Relaxed point defects in In3AlP4 (P-43m)

Each is one defect in a periodic cell, named by the atoms that it adds and removes. Nearby atoms may have rearranged, and its site needn't be the most stable one. Unless it was free, the lattice is the bulk crystal's, which may come from another functional.

Fe in place of one Al atom (Al5FeIn18P24, charge +1, atomic moments summing to 3.6 μB), relaxed in r2SCAN:
48
Lattice="-5.7932 -5.7932 5.7932 -5.7932 5.7932 5.7932 -5.7932 0 -11.5864" pbc="T T T"
P -7.198 1.39 -7.177
In -8.689 -2.926 -5.807
Al -5.811 0.001 -5.794
In -8.692 2.928 -5.788
P -10.23 -4.478 -4.422
P -7.195 -1.395 -4.419
P -10.206 1.41 -4.416
P -4.43 1.393 -4.421
In -11.592 -2.921 -2.897
In -5.793 -2.894 -2.907
In -8.696 -0.001 -2.906
In -2.929 0 -2.924
In -11.564 2.93 -2.9
P -10.205 -1.392 -1.394
P -4.42 -1.373 -1.385
P -12.968 1.387 -1.406
P -7.183 1.383 -1.39
P -10.201 4.429 -1.382
In -8.693 -2.899 -0.004
Al -11.575 0.007 -0.005
Al -5.808 0.003 0.006
Fe -0.003 -0.001 0
In -8.687 2.895 -0.002
P -12.963 -1.373 1.38
P -7.18 -1.398 1.394
P -1.371 -1.297 1.369
P -10.193 1.384 1.386
P -4.421 1.386 1.399
P -7.175 4.431 1.382
In -11.585 -2.89 2.901
In -5.79 -2.922 2.897
In -14.45 -0.001 2.918
In -8.684 0 2.902
In -2.935 0.002 2.928
In -5.805 2.93 2.893
P -7.165 -4.477 4.433
P -10.19 -1.387 4.417
P -4.433 -1.41 4.431
P -12.953 1.396 4.417
P -7.171 1.412 4.413
In -8.697 -2.923 5.799
Al -11.571 0.007 5.791
Al -5.796 0.017 5.795
In -8.684 2.93 5.775
P -7.156 -1.411 7.155
P -10.182 1.392 7.183
In -8.652 -0.01 8.653
P -10.222 -1.302 10.223

Fe in place of one Al atom (Al5FeIn18P24, charge +3, atomic moments summing to 2.1 μB), loosely relaxed in r2SCAN:
48
Lattice="-5.7932 -5.7932 5.7932 -5.7932 5.7932 5.7932 -5.7932 0 -11.5864" pbc="T T T"
In -8.699 0.043 -8.672
P -7.18 1.397 -7.175
In -8.668 -2.884 -5.83
Al -5.805 0.004 -5.772
In -8.69 2.9 -5.746
P -10.297 -4.507 -4.506
P -7.188 -1.395 -4.405
P -10.202 1.384 -4.411
P -4.408 1.391 -4.405
In -11.62 -2.884 -2.889
In -8.67 -0.007 -2.879
In -2.931 -0.04 -2.914
In -11.526 2.901 -2.893
In -5.792 2.891 -2.893
P -10.19 -1.401 -1.398
P -4.424 -1.37 -1.366
P -12.975 1.393 -1.401
P -7.174 1.39 -1.379
P -10.213 4.436 -1.379
In -8.689 -2.912 -0.005
Al -11.568 0.004 -0.023
Al -5.816 0.004 0.02
In -8.69 2.89 -0.004
P -1.287 -1.274 1.282
P -12.957 -1.372 1.363
P -7.19 -1.403 1.397
P -10.203 1.39 1.374
P -4.41 1.391 1.399
P -7.168 4.437 1.38
In -5.761 -2.884 2.885
In -14.451 -0.044 2.909
In -8.708 -0.007 2.875
In -11.585 2.89 2.888
In -5.854 2.899 2.887
P -10.192 -1.393 4.401
P -4.409 -1.393 4.41
P -12.972 1.387 4.397
P -7.179 1.385 4.409
P -7.084 -4.509 4.506
In -8.69 2.9 5.743
Fe -5.802 -5.782 5.8
In -8.713 -2.886 5.827
Al -11.576 0.002 5.77
Al -5.794 0.01 5.792
P -7.18 -1.39 7.175
P -10.203 1.393 7.179
In -8.678 0.042 8.667
P -10.318 -1.262 10.316

Fe in place of one Al atom (Al5FeIn18P24, charge -3, atomic moments summing to 2 μB), relaxed in r2SCAN:
48
Lattice="-5.7932 -5.7932 5.7932 -5.7932 5.7932 5.7932 -5.7932 0 -11.5864" pbc="T T T"
P -7.166 1.372 -7.211
P -10.222 -1.401 -7.149
In -8.706 2.914 -5.88
Al -5.788 0.019 -5.813
In -8.757 -2.954 -5.713
P -10.324 -4.533 -4.526
P -7.174 -1.353 -4.419
P -10.21 1.414 -4.418
P -4.4 1.399 -4.41
In -11.513 -2.948 -2.965
In -5.802 -2.857 -2.883
In -14.495 -0.072 -2.881
In -8.708 0.021 -2.91
In -11.668 2.924 -2.919
In -2.841 0.082 -2.834
P -4.396 -1.374 -1.374
P -10.221 -1.349 -1.372
P -12.996 1.384 -1.371
P -7.178 1.406 -1.395
P -10.204 4.42 -1.403
In -8.693 -2.856 -0.003
Al -11.609 0.024 0.007
Al -5.778 0.019 -0.005
In -8.692 2.929 -0.001
P -1.336 -1.319 1.333
P -12.988 -1.377 1.373
P -7.167 -1.355 1.377
P -10.207 1.409 1.397
P -4.386 1.378 1.368
P -7.179 4.419 1.403
In -14.54 0.08 2.832
In -11.583 -2.858 2.884
In -2.884 -0.08 2.875
In -8.676 0.024 2.909
In -5.715 2.917 2.911
In -5.862 -2.947 2.961
P -10.211 -1.35 4.417
P -12.984 1.397 4.411
P -7.171 1.414 4.42
P -7.053 -4.531 4.522
In -8.624 -2.953 5.709
Al -11.597 0.019 5.812
Al -5.795 -0.011 5.795
Fe -5.786 5.689 5.782
In -8.673 2.92 5.878
P -7.161 -1.403 7.152
P -10.214 1.375 7.206
P -10.241 -1.33 10.238

Fe in place of one Al atom (Al5FeIn18P24, charge -2, atomic moments summing to 2.7 μB), relaxed in r2SCAN:
48
Lattice="-5.7932 -5.7932 5.7932 -5.7932 5.7932 5.7932 -5.7932 0 -11.5864" pbc="T T T"
P -7.171 1.377 -7.203
In -8.715 2.908 -5.866
In -8.726 -2.922 -5.75
Al -5.79 0.009 -5.82
P -10.247 -4.45 -4.452
P -7.165 -1.368 -4.422
P -10.21 1.401 -4.412
P -4.414 1.386 -4.419
In -11.54 -2.918 -2.932
In -5.794 -2.877 -2.884
In -14.504 -0.058 -2.872
In -8.702 0.005 -2.912
In -2.865 0.053 -2.869
In -11.659 2.912 -2.92
P -10.215 -1.362 -1.372
P -4.389 -1.384 -1.381
P -12.983 1.375 -1.367
P -7.177 1.391 -1.395
P -10.206 4.404 -1.402
In -8.693 -2.882 -0.002
Al -11.606 0.008 0.017
Al -5.775 0.009 -0.013
In -8.69 2.913 -0.003
P -1.343 -1.343 1.34
P -12.995 -1.385 1.382
P -7.168 -1.365 1.369
P -10.203 1.395 1.393
P -4.394 1.376 1.368
P -7.178 4.405 1.402
In -11.587 -2.876 2.883
In -5.836 -2.916 2.928
In -2.876 -0.062 2.868
In -8.679 0.005 2.907
In -14.518 0.053 2.867
In -5.722 2.912 2.917
P -7.131 -4.45 4.447
P -10.214 -1.367 4.418
P -4.418 -1.382 4.419
P -12.97 1.387 4.419
P -7.173 1.401 4.411
In -8.654 -2.923 5.743
Fe -5.794 -5.788 5.791
Al -11.595 0.007 5.817
Al -5.797 0.001 5.794
In -8.667 2.908 5.863
P -7.172 -1.387 7.17
P -10.213 1.376 7.197
P -10.245 -1.34 10.243

Fe in place of one Al atom (Al5FeIn18P24, atomic moments summing to 4.2 μB), loosely relaxed in r2SCAN:
48
Lattice="-5.7932 -5.7932 5.7932 -5.7932 5.7932 5.7932 -5.7932 0 -11.5864" pbc="T T T"
P -10.201 -1.381 -7.175
P -7.177 1.388 -7.179
In -8.696 -2.903 -5.791
Al -5.794 0.007 -5.791
In -8.699 2.902 -5.802
P -10.232 -4.433 -4.435
P -7.178 -1.383 -4.412
P -10.2 1.384 -4.41
P -4.408 1.39 -4.406
P -12.941 4.437 -4.437
In -11.586 -2.899 -2.908
In -5.789 -2.888 -2.895
In -8.687 0.001 -2.896
In -2.893 0.003 -2.89
In -11.585 2.904 -2.904
P -10.206 -1.383 -1.387
P -4.412 -1.377 -1.374
P -12.973 1.389 -1.391
P -7.176 1.391 -1.385
P -10.206 4.418 -1.383
In -8.691 -2.893 -0.003
Al -11.588 0.008 -0.006
Al -5.796 0.009 0.006
Fe -0.003 0 0.001
In -8.691 2.902 -0.002
P -12.97 -1.379 1.374
P -7.176 -1.385 1.386
P -10.205 1.39 1.382
P -4.409 1.389 1.388
P -7.176 4.417 1.381
In -11.59 -2.888 2.892
In -5.793 -2.9 2.905
In -14.488 0.004 2.887
In -8.693 0.001 2.892
In -2.89 -0.006 2.891
In -5.795 2.904 2.9
P -7.15 -4.434 4.432
P -10.204 -1.38 4.41
P -12.972 1.39 4.403
P -7.179 1.383 4.406
P -4.445 4.441 4.438
In -8.686 -2.903 5.786
Al -11.588 0.007 5.791
Al -5.794 0.005 5.793
In -8.682 2.901 5.797
P -7.181 -1.381 7.174
P -10.204 1.388 7.178
In -8.698 -0.006 8.693

Fe in place of one Al atom (Al5FeIn18P24, charge +2, atomic moments summing to 2.9 μB), loosely relaxed in r2SCAN:
48
Lattice="-5.7932 -5.7932 5.7932 -5.7932 5.7932 5.7932 -5.7932 0 -11.5864" pbc="T T T"
P -7.188 1.388 -7.184
In -8.672 -2.905 -5.828
Al -5.805 0.007 -5.789
In -8.676 2.906 -5.78
P -10.264 -4.485 -4.485
P -7.19 -1.391 -4.418
P -10.2 1.404 -4.422
P -4.415 1.392 -4.405
In -11.609 -2.917 -2.909
In -5.794 -2.894 -2.908
In -14.448 0.003 -2.929
In -8.684 -0.001 -2.896
In -2.932 -0.028 -2.907
In -11.546 2.923 -2.915
P -10.197 -1.401 -1.404
P -4.428 -1.373 -1.369
P -12.965 1.398 -1.417
P -7.178 1.384 -1.381
P -10.209 4.432 -1.387
P -16.015 -1.285 -1.332
In -8.692 -2.904 -0.002
Al -11.572 0.011 -0.026
Al -5.811 0.007 0.024
In -8.687 2.896 -0.003
P -1.363 -1.272 1.337
P -12.953 -1.374 1.363
P -7.185 -1.404 1.406
P -10.199 1.387 1.378
P -4.423 1.396 1.41
P -7.169 4.434 1.391
In -11.585 -2.892 2.905
In -5.773 -2.916 2.907
In -14.449 -0.035 2.901
In -8.7 -0.002 2.895
In -2.931 0.014 2.923
In -5.821 2.921 2.908
P -10.199 -1.383 4.42
P -4.427 -1.399 4.425
P -12.972 1.394 4.398
P -7.178 1.406 4.417
P -7.133 -4.481 4.499
In -8.714 -2.903 5.82
Al -11.581 0.014 5.787
Al -5.797 0.014 5.794
In -8.696 2.912 5.768
Fe -5.794 5.77 5.789
P -7.164 -1.4 7.16
P -10.191 1.39 7.19

Ag in place of one In atom (AgAl6In17P24, charge -2), loosely relaxed in r2SCAN:
48
Lattice="-5.7932 -5.7932 5.7932 -5.7932 5.7932 5.7932 -5.7932 0 -11.5864" pbc="T T T"
In -8.638 0.017 -8.634
P -10.202 -1.38 -7.168
P -7.104 1.405 -7.211
In -8.74 -2.954 -5.757
Al -5.849 0.002 -5.798
In -8.635 2.839 -5.83
P -10.27 -4.389 -4.377
P -12.903 -1.407 -4.388
P -7.207 -1.397 -4.395
P -10.2 1.388 -4.416
P -4.413 1.373 -4.412
P -12.959 4.411 -4.417
Ag -11.581 -2.888 -2.9
In -5.819 -2.893 -2.885
In -14.425 -0.035 -2.939
In -8.744 -0.034 -2.857
In -2.895 0.006 -2.897
In -11.584 2.887 -2.896
P -15.962 -1.396 -1.397
P -10.266 -1.405 -1.406
P -4.417 -1.38 -1.375
P -12.968 1.386 -1.378
P -7.169 1.384 -1.387
P -10.21 4.413 -1.375
In -8.743 -2.851 -0.035
Al -17.321 0.001 0.007
Al -11.554 -0.012 -0.017
Al -5.785 0.019 0.018
In -8.692 2.897 -0.009
P -12.967 -1.382 1.377
P -7.175 -1.384 1.384
P -10.207 1.4 1.399
P -4.371 1.383 1.385
P -7.168 4.413 1.377
In -14.529 0.017 2.841
In -11.587 -2.891 2.884
In -5.787 -2.89 2.91
In -8.687 0.009 2.898
In -5.761 2.901 2.885
P -7.168 -4.421 4.412
P -10.202 -1.383 4.412
P -13.003 1.383 4.409
P -7.167 1.402 4.395
In -8.633 -2.852 5.825
Al -11.592 0.018 5.779
Al -5.822 -0.011 5.812
In -8.684 2.897 5.801
P -10.205 1.384 7.181

Ag in place of one In atom (AgAl6In17P24), relaxed in r2SCAN:
48
Lattice="-5.7932 -5.7932 5.7932 -5.7932 5.7932 5.7932 -5.7932 0 -11.5864" pbc="T T T"
In -8.579 0.023 -8.696
P -7.017 1.375 -7.167
In -8.787 -2.908 -5.777
In -8.587 2.885 -5.809
Al -5.804 -0.051 -5.728
P -10.358 -4.416 -4.413
P -12.796 -1.362 -4.43
P -7.243 -1.412 -4.38
P -10.168 1.412 -4.432
P -4.433 1.374 -4.374
Ag -11.59 -2.893 -2.897
In -5.829 -2.9 -2.866
In -14.396 -0.029 -2.925
In -8.774 -0.032 -2.87
In -2.893 -0.003 -2.897
In -11.584 2.893 -2.897
In -5.81 2.901 -2.86
P -15.925 -1.413 -1.412
P -10.38 -1.366 -1.365
P -4.418 -1.381 -1.382
P -13.001 1.414 -1.36
P -7.2 1.356 -1.37
P -10.217 4.385 -1.344
In -8.786 -2.884 -0.02
Al -5.779 0.005 0.009
In -8.683 2.882 0.018
Al -11.632 0.058 0.056
P -7.194 -1.389 1.357
P -12.987 -1.345 1.438
P -10.211 1.402 1.419
P -4.35 1.387 1.374
P -7.166 4.407 1.383
In -5.768 -2.892 2.86
In -14.588 0.025 2.902
In -8.686 -0.007 2.896
In -5.75 2.894 2.864
P -7.143 -4.42 4.375
P -10.184 -1.383 4.436
P -4.388 -1.345 4.361
P -13.022 1.388 4.419
P -7.164 1.403 4.373
Al -5.747 0.059 5.739
Al -5.772 5.742 5.732
In -8.589 -2.885 5.808
Al -11.599 0.004 5.789
In -8.694 2.885 5.773
P -7.157 4.385 7.137
P -10.177 1.357 7.161

Ag in place of one In atom (AgAl6In17P24, charge +2), relaxed in r2SCAN:
48
Lattice="-5.7932 -5.7932 5.7932 -5.7932 5.7932 5.7932 -5.7932 0 -11.5864" pbc="T T T"
In -8.548 0.104 -8.762
P -7.113 1.365 -7.094
P -10.254 4.391 -7.065
Al -11.325 -0.037 -5.933
In -8.692 -2.79 -5.805
Al -5.873 -0.042 -5.698
In -8.641 2.868 -5.735
P -10.916 -3.771 -4.832
P -12.201 -2.03 -4.844
P -10.172 1.346 -4.392
P -4.488 1.38 -4.405
P -7.228 -1.418 -4.3
In -2.99 -0.06 -2.991
In -11.588 2.896 -2.961
In -5.797 -2.906 -2.822
In -8.751 -0.026 -2.799
In -5.789 2.902 -2.842
Ag -11.636 -2.872 -2.625
In -14.712 0.214 -2.589
P -4.395 -1.397 -1.352
P -7.181 1.375 -1.37
P -10.343 -1.319 -1.292
P -12.942 1.429 -1.326
P -10.294 4.362 -1.319
P -7.168 -4.359 -1.249
Al -0.212 0.049 -0.144
In -8.811 -2.864 0.033
Al -5.77 0.018 0.001
In -8.689 2.847 0.03
Al -11.586 0.071 0.12
P -7.194 -1.359 1.338
P -13.005 -1.332 1.438
P -4.379 1.417 1.382
P -7.18 4.373 1.387
P -10.193 1.413 1.476
In -5.789 -2.879 2.796
In -8.643 0 2.917
In -5.793 2.881 2.903
In -14.293 -0.218 3.261
P -7.275 -4.417 4.178
P -4.266 -1.364 4.181
P -10.173 -1.354 4.435
P -7.099 1.314 4.456
In -8.684 -2.958 5.724
Al -11.575 -0.036 5.845
In -8.628 2.883 5.765
P -10.134 1.354 7.147
P -7.154 4.427 7.132

Ag in place of one In atom (AgAl6In17P24, charge +4), loosely relaxed in r2SCAN:
48
Lattice="-5.7932 -5.7932 5.7932 -5.7932 5.7932 5.7932 -5.7932 0 -11.5864" pbc="T T T"
In -8.542 0.191 -8.746
P -7.131 1.525 -7.076
P -10.297 4.369 -7.06
In -8.584 -2.758 -5.877
Al -11.366 0.041 -5.904
Al -5.778 0.052 -5.729
In -8.718 2.924 -5.668
P -12.192 -2.127 -4.972
P -10.821 -3.753 -4.942
P -7.165 -1.35 -4.377
P -4.433 1.403 -4.365
P -10.192 1.338 -4.347
In -2.967 -0.096 -2.971
In -11.6 2.905 -2.937
In -8.738 -0.084 -2.835
In -5.811 2.87 -2.832
Ag -11.532 -2.879 -2.71
In -14.783 0.227 -2.568
P -4.407 -1.394 -1.353
P -7.215 1.336 -1.359
P -12.932 1.372 -1.358
P -10.293 4.398 -1.338
P -10.309 -1.429 -1.244
Al -0.224 -0.014 -0.104
Al -5.786 -0.004 0.003
In -8.717 2.848 0.01
In -8.697 -2.905 0.108
Al -11.63 0.011 0.121
P -1.401 -1.359 1.399
P -7.188 -1.332 1.385
P -10.206 1.37 1.424
P -4.42 1.407 1.383
P -7.195 4.357 1.368
P -13.018 -1.352 1.469
In -5.787 -2.87 2.796
In -8.681 0.002 2.937
In -11.557 2.891 2.927
In -5.838 2.872 2.898
In -14.26 -0.204 3.284
P -7.237 -4.438 4.205
P -4.299 -1.311 4.232
P -10.202 -1.372 4.437
P -7.147 1.336 4.474
P -12.914 1.452 4.525
In -8.744 -3.012 5.677
Al -11.58 -0.043 5.848
In -8.664 2.898 5.794
P -10.161 1.356 7.156

Ag in place of one In atom (AgAl6In17P24, charge -1, atomic moments summing to 0.6 μB), relaxed in r2SCAN:
48
Lattice="-5.7932 -5.7932 5.7932 -5.7932 5.7932 5.7932 -5.7932 0 -11.5864" pbc="T T T"
In -8.598 0.017 -8.672
P -7.054 1.382 -7.184
In -8.76 -2.933 -5.772
Al -5.822 -0.034 -5.761
In -8.604 2.861 -5.822
P -10.308 -4.409 -4.405
P -12.838 -1.381 -4.421
P -7.222 -1.412 -4.387
P -10.177 1.397 -4.428
P -4.42 1.369 -4.394
Ag -11.589 -2.898 -2.902
In -5.822 -2.902 -2.876
In -14.401 -0.035 -2.937
In -8.757 -0.039 -2.867
In -2.886 -0.002 -2.9
In -11.578 2.886 -2.9
In -5.796 2.897 -2.884
P -15.933 -1.41 -1.414
P -10.324 -1.384 -1.382
P -4.41 -1.386 -1.385
P -12.98 1.398 -1.372
P -7.182 1.363 -1.383
P -10.209 4.394 -1.361
In -8.764 -2.874 -0.032
Al -17.33 -0.033 -0.035
Al -11.593 0.023 0.024
Al -5.775 0.006 0.006
In -8.681 2.885 0.002
P -12.974 -1.368 1.409
P -7.181 -1.391 1.362
P -10.204 1.399 1.408
P -4.352 1.378 1.372
P -7.16 4.406 1.376
In -5.771 -2.894 2.875
In -14.558 0.018 2.87
In -8.681 -0.004 2.892
In -5.745 2.893 2.867
P -7.145 -4.425 4.387
P -10.184 -1.388 4.423
P -4.39 -1.366 4.38
P -13.01 1.379 4.412
P -7.158 1.401 4.374
In -8.599 -2.874 5.813
Al -11.589 0.007 5.781
Al -5.773 0.026 5.764
In -8.681 2.886 5.78
P -7.154 4.393 7.147
P -10.182 1.365 7.166

Ag in place of one In atom (AgAl6In17P24, charge +1, atomic moments summing to 0.5 μB), loosely relaxed in r2SCAN:
48
Lattice="-5.7932 -5.7932 5.7932 -5.7932 5.7932 5.7932 -5.7932 0 -11.5864" pbc="T T T"
In -8.605 -0.007 -8.708
P -7.022 1.341 -7.184
In -8.774 -2.893 -5.768
In -8.582 2.895 -5.822
Al -5.78 -0.07 -5.738
P -10.321 -4.415 -4.366
P -7.22 -1.416 -4.384
P -12.799 -1.334 -4.419
P -10.153 1.414 -4.443
P -4.426 1.372 -4.386
Ag -11.676 -2.895 -2.905
In -14.429 0.001 -2.918
In -8.733 -0.012 -2.892
In -2.883 -0.004 -2.896
In -11.572 2.889 -2.903
In -5.788 2.894 -2.86
P -15.93 -1.392 -1.397
P -10.349 -1.384 -1.417
P -4.411 -1.384 -1.395
P -13.002 1.417 -1.365
P -7.186 1.36 -1.374
P -10.198 4.368 -1.346
In -8.77 -2.914 -0.039
Al -11.638 0.042 0.024
Al -5.773 0.001 -0.005
In -8.667 2.874 0.025
P -7.193 -1.397 1.335
P -12.968 -1.358 1.423
P -10.2 1.373 1.394
P -4.357 1.38 1.377
P -7.158 4.408 1.387
In -5.773 -2.9 2.854
In -14.55 -0.004 2.925
In -8.676 -0.021 2.885
In -11.603 2.879 2.91
In -5.746 2.901 2.872
P -7.139 -4.415 4.386
P -10.171 -1.382 4.437
P -4.403 -1.361 4.369
P -12.991 1.375 4.412
P -7.16 1.398 4.362
Al -5.736 0.073 5.734
In -8.598 -2.897 5.815
Al -11.589 -0.005 5.792
In -8.691 2.878 5.755
Al -5.789 5.752 5.765
P -10.181 1.366 7.148
P -7.163 4.372 7.141

Ag in place of one In atom (AgAl6In17P24, charge +3, atomic moments summing to 0.6 μB), relaxed in r2SCAN:
48
Lattice="-5.7932 -5.7932 5.7932 -5.7932 5.7932 5.7932 -5.7932 0 -11.5864" pbc="T T T"
In -8.556 0.147 -8.76
P -7.138 1.451 -7.094
P -10.28 4.378 -7.06
Al -11.344 -0.004 -5.908
In -8.633 -2.768 -5.842
Al -5.829 0.015 -5.722
In -8.687 2.896 -5.695
P -10.867 -3.758 -4.904
P -12.207 -2.099 -4.913
P -10.185 1.341 -4.362
P -4.46 1.393 -4.389
P -7.194 -1.38 -4.341
In -2.977 -0.078 -2.985
In -11.595 2.902 -2.944
In -5.781 -2.902 -2.849
In -8.739 -0.054 -2.817
In -5.797 2.883 -2.835
Ag -11.549 -2.882 -2.671
In -14.76 0.232 -2.567
P -4.401 -1.397 -1.357
P -7.2 1.358 -1.364
P -10.318 -1.369 -1.264
P -12.935 1.397 -1.337
P -10.293 4.385 -1.328
Al -0.223 0.013 -0.125
Al -5.779 0.007 -0.003
In -8.708 2.845 0.022
In -8.749 -2.883 0.075
Al -11.604 0.038 0.126
P -1.382 -1.364 1.371
P -7.188 -1.343 1.362
P -4.406 1.412 1.379
P -7.19 4.365 1.374
P -13.009 -1.348 1.455
P -10.198 1.39 1.455
In -5.787 -2.872 2.798
In -8.657 0.002 2.929
In -5.82 2.876 2.899
In -14.268 -0.216 3.276
P -7.256 -4.43 4.186
P -4.28 -1.335 4.207
P -10.186 -1.361 4.437
P -7.119 1.322 4.472
P -12.936 1.444 4.533
In -8.721 -2.993 5.696
Al -11.578 -0.038 5.848
In -8.646 2.892 5.777
P -10.147 1.358 7.152

Cu in place of one Al atom (Al5CuIn18P24, charge -2), loosely relaxed in r2SCAN:
48
Lattice="-5.7932 -5.7932 5.7932 -5.7932 5.7932 5.7932 -5.7932 0 -11.5864" pbc="T T T"
Cu -5.794 -0.002 -11.584
P -7.176 1.38 -7.194
In -8.722 2.919 -5.863
In -8.734 -2.93 -5.751
Al -5.795 0.01 -5.81
P -10.259 -4.459 -4.46
P -7.175 -1.376 -4.418
P -10.208 1.399 -4.413
P -4.408 1.385 -4.413
In -11.547 -2.927 -2.938
In -5.791 -2.876 -2.884
In -8.7 0.011 -2.91
In -2.855 0.05 -2.863
In -11.655 2.918 -2.926
P -10.215 -1.369 -1.382
P -4.394 -1.378 -1.377
P -12.985 1.38 -1.379
P -7.175 1.391 -1.389
P -10.21 4.409 -1.395
In -8.692 -2.879 -0.002
Al -11.606 0.01 0.003
Al -5.778 0.011 -0.002
In -8.692 2.914 -0.002
P -12.989 -1.38 1.377
P -7.168 -1.371 1.38
P -10.207 1.391 1.388
P -4.394 1.381 1.376
P -7.172 4.406 1.393
In -11.59 -2.878 2.883
In -5.832 -2.927 2.935
In -2.864 -0.064 2.859
In -8.682 0.01 2.907
In -14.526 0.051 2.861
In -5.725 2.918 2.922
P -10.209 -1.375 4.417
P -4.413 -1.381 4.413
P -12.973 1.386 4.411
P -7.173 1.399 4.41
P -7.12 -4.46 4.456
P -4.469 4.461 4.464
In -8.646 -2.93 5.745
Al -11.589 0.01 5.81
Al -5.794 -0.001 5.792
In -8.66 2.918 5.858
P -7.119 4.459 7.119
P -7.175 -1.383 7.171
P -10.205 1.38 7.19
In -8.724 -0.064 8.724

Cu in place of one Al atom (Al5CuIn18P24, atomic moments summing to 1.2 μB), loosely relaxed in r2SCAN:
48
Lattice="-5.7932 -5.7932 5.7932 -5.7932 5.7932 5.7932 -5.7932 0 -11.5864" pbc="T T T"
P -7.184 1.384 -7.18
In -8.709 -2.931 -5.798
Al -5.802 0.007 -5.792
In -8.694 2.924 -5.821
P -10.256 -4.473 -4.472
P -7.194 -1.39 -4.421
P -10.206 1.41 -4.421
P -4.405 1.385 -4.4
In -11.587 -2.937 -2.934
In -5.795 -2.884 -2.899
In -14.469 -0.033 -2.907
In -8.696 0.011 -2.906
In -2.888 0 -2.874
In -11.595 2.942 -2.93
P -10.211 -1.393 -1.404
P -4.424 -1.375 -1.372
P -16 -1.304 -1.351
P -12.966 1.398 -1.412
P -7.174 1.385 -1.383
P -10.208 4.423 -1.383
In -8.694 -2.889 -0.002
Al -11.585 0.015 -0.021
Al -5.798 0.009 0.023
In -8.687 2.905 -0.002
P -12.96 -1.373 1.368
P -7.174 -1.4 1.406
P -1.379 -1.293 1.354
P -10.203 1.388 1.38
P -4.419 1.396 1.407
P -7.17 4.426 1.386
In -11.586 -2.882 2.895
In -5.792 -2.94 2.934
In -14.494 -0.001 2.871
In -8.685 0.012 2.904
In -2.911 -0.024 2.904
In -5.776 2.939 2.923
P -10.194 -1.381 4.42
P -4.425 -1.387 4.425
P -12.98 1.388 4.397
P -7.172 1.41 4.418
P -7.14 -4.47 4.48
In -8.68 -2.926 5.789
Al -11.582 0.014 5.79
Al -5.795 0.01 5.795
In -8.677 2.93 5.81
Cu -5.79 5.73 5.783
P -7.166 -1.389 7.16
P -10.192 1.388 7.18

Cu in place of one Al atom (Al5CuIn18P24, charge +2, atomic moments summing to 1.2 μB), loosely relaxed in r2SCAN:
48
Lattice="-5.7932 -5.7932 5.7932 -5.7932 5.7932 5.7932 -5.7932 0 -11.5864" pbc="T T T"
P -7.202 1.392 -7.171
In -8.695 -2.935 -5.803
Al -11.588 0.012 -5.79
Al -5.818 0.004 -5.785
In -8.701 2.942 -5.781
P -10.247 -4.517 -4.448
P -7.202 -1.397 -4.415
P -10.208 1.41 -4.417
P -4.427 1.394 -4.42
In -11.589 -2.941 -2.912
In -5.791 -2.893 -2.906
In -14.454 -0.01 -2.923
In -8.688 0.009 -2.898
In -2.929 -0.003 -2.92
In -11.56 2.947 -2.913
P -10.201 -1.398 -1.407
P -4.429 -1.363 -1.377
P -12.964 1.391 -1.409
P -7.175 1.385 -1.381
P -10.207 4.439 -1.372
P -16.036 -1.28 -1.336
In -8.694 -2.896 -0.003
Al -11.569 0.005 -0.019
Al -5.812 0.005 0.021
In -8.688 2.894 -0.003
P -1.353 -1.277 1.348
P -12.952 -1.364 1.375
P -7.182 -1.401 1.404
P -10.2 1.387 1.378
P -4.424 1.391 1.41
P -7.17 4.443 1.373
In -11.585 -2.892 2.903
In -5.795 -2.939 2.905
In -14.451 -0.006 2.913
In -8.689 0.009 2.894
In -2.923 -0.001 2.918
In -5.814 2.945 2.903
P -10.181 -1.389 4.413
P -4.435 -1.417 4.428
P -12.958 1.396 4.413
P -7.169 1.41 4.418
P -7.147 -4.512 4.455
In -8.69 -2.936 5.795
Al -11.564 0.008 5.778
In -8.67 2.945 5.773
Cu -5.796 5.784 5.79
P -7.16 -1.416 7.157
P -10.181 1.391 7.176

Cu in place of one Al atom (Al5CuIn18P24, charge +4), relaxed in r2SCAN:
48
Lattice="-5.7932 -5.7932 5.7932 -5.7932 5.7932 5.7932 -5.7932 0 -11.5864" pbc="T T T"
P -7.2 1.376 -7.184
In -8.689 -2.929 -5.815
Al -5.825 -0.012 -5.79
In -8.712 2.908 -5.778
P -10.261 -4.524 -4.478
P -7.201 -1.401 -4.414
P -10.211 1.382 -4.421
P -4.432 1.379 -4.429
In -11.602 -2.939 -2.914
In -8.679 -0.011 -2.885
In -2.946 -0.028 -2.923
In -11.556 2.914 -2.918
In -5.801 2.878 -2.902
P -10.202 -1.411 -1.408
P -4.441 -1.374 -1.374
P -12.974 1.376 -1.411
P -7.176 1.381 -1.381
P -10.221 4.432 -1.384
In -8.7 -2.919 -0.012
Al -11.58 -0.011 -0.035
Al -5.823 -0.005 0.018
Cu -0.014 0.002 -0.008
In -8.699 2.879 -0.013
P -1.341 -1.304 1.317
P -12.961 -1.376 1.358
P -7.195 -1.411 1.389
P -10.218 1.38 1.36
P -4.427 1.379 1.397
P -7.177 4.435 1.37
In -5.798 -2.932 2.892
In -14.454 -0.034 2.907
In -8.716 -0.011 2.864
In -2.924 0 2.901
In -11.59 2.879 2.883
In -5.84 2.916 2.899
P -10.199 -1.397 4.393
P -4.435 -1.425 4.416
P -12.966 1.38 4.404
P -7.188 1.382 4.405
P -7.137 -4.522 4.463
In -8.712 -2.926 5.793
Al -11.574 -0.007 5.768
Al -5.803 -0.005 5.788
In -8.68 2.916 5.761
P -7.174 -1.423 7.157
P -10.204 1.376 7.17
In -8.686 -0.001 8.666
P -10.279 -1.293 10.274
